Relaxed crystal structures

Mg4CdPb (Amm2), relaxed in r2SCAN:
{"group": "Amm2", "cell": {"a": 5.095, "b": 3.347, "c": 16.163}, "sites": [["Mg", "2a", 0, 0, 0], ["Mg", "2a", 0, 0, 0.3227], ["Mg", "2b", 0.5, 0, 0.1163], ["Mg", "2b", 0.5, 0, 0.7755], ["Cd", "2a", 0, 0, 0.6634], ["Pb", "2b", 0.5, 0, 0.4417]]}

BaMg2CdPb2 (Amm2), relaxed in r2SCAN:
{"group": "Amm2", "cell": {"a": 5.007, "b": 4.965, "c": 15.112}, "sites": [["Pb", "2a", 0, 0, 0], ["Ba", "2a", 0, 0, 0.3045], ["Mg", "2a", 0, 0, 0.6028], ["Mg", "2b", 0.5, 0, 0.1096], ["Pb", "2b", 0.5, 0, 0.7142], ["Cd", "2b", 0.5, 0, 0.9035]]}

Li2BaCdBi2 (Amm2), relaxed in r2SCAN:
{"group": "Amm2", "cell": {"a": 4.967, "b": 4.954, "c": 14.781}, "sites": [["Bi", "2a", 0, 0, 0], ["Ba", "2a", 0, 0, 0.2942], ["Li", "2a", 0, 0, 0.5959], ["Li", "2b", 0.5, 0, 0.1054], ["Bi", "2b", 0.5, 0, 0.7074], ["Cd", "2b", 0.5, 0, 0.9002]]}

KLiCd2Bi2 (Amm2), relaxed in r2SCAN:
{"group": "Amm2", "cell": {"a": 4.956, "b": 5.017, "c": 15.276}, "sites": [["Bi", "2a", 0, 0, 0], ["K", "2a", 0, 0, 0.3027], ["Cd", "2a", 0, 0, 0.6079], ["Li", "2b", 0.5, 0, 0.1188], ["Bi", "2b", 0.5, 0, 0.7139], ["Cd", "2b", 0.5, 0, 0.901]]}

KNaCd2Bi2 (Amm2), relaxed in r2SCAN:
{"group": "Amm2", "cell": {"a": 4.989, "b": 5.17, "c": 15.639}, "sites": [["Bi", "2a", 0, 0, 0], ["K", "2a", 0, 0, 0.3102], ["Cd", "2a", 0, 0, 0.6131], ["Na", "2b", 0.5, 0, 0.1187], ["Bi", "2b", 0.5, 0, 0.7217], ["Cd", "2b", 0.5, 0, 0.9036]]}

RbNaCd2Bi2 (Amm2), relaxed in r2SCAN:
{"group": "Amm2", "cell": {"a": 5.024, "b": 5.285, "c": 15.588}, "sites": [["Bi", "2a", 0, 0, 0], ["Rb", "2a", 0, 0, 0.3105], ["Cd", "2a", 0, 0, 0.611], ["Na", "2b", 0.5, 0, 0.1182], ["Bi", "2b", 0.5, 0, 0.7182], ["Cd", "2b", 0.5, 0, 0.9023]]}

KLiCd2Bi2 (Amm2), relaxed in r2SCAN:
{"group": "Amm2", "cell": {"a": 4.919, "b": 4.876, "c": 15.489}, "sites": [["Bi", "2a", 0, 0, 0], ["K", "2a", 0, 0, 0.3103], ["Cd", "2a", 0, 0, 0.6135], ["Cd", "2b", 0.5, 0, 0.1185], ["Bi", "2b", 0.5, 0, 0.7308], ["Li", "2b", 0.5, 0, 0.9151]]}

KLiCd2BiSb (Amm2), relaxed in r2SCAN:
{"group": "Amm2", "cell": {"a": 4.842, "b": 4.841, "c": 15.372}, "sites": [["Sb", "2a", 0, 0, 0], ["K", "2a", 0, 0, 0.3132], ["Cd", "2a", 0, 0, 0.6096], ["Cd", "2b", 0.5, 0, 0.1161], ["Bi", "2b", 0.5, 0, 0.7293], ["Li", "2b", 0.5, 0, 0.9154]]}
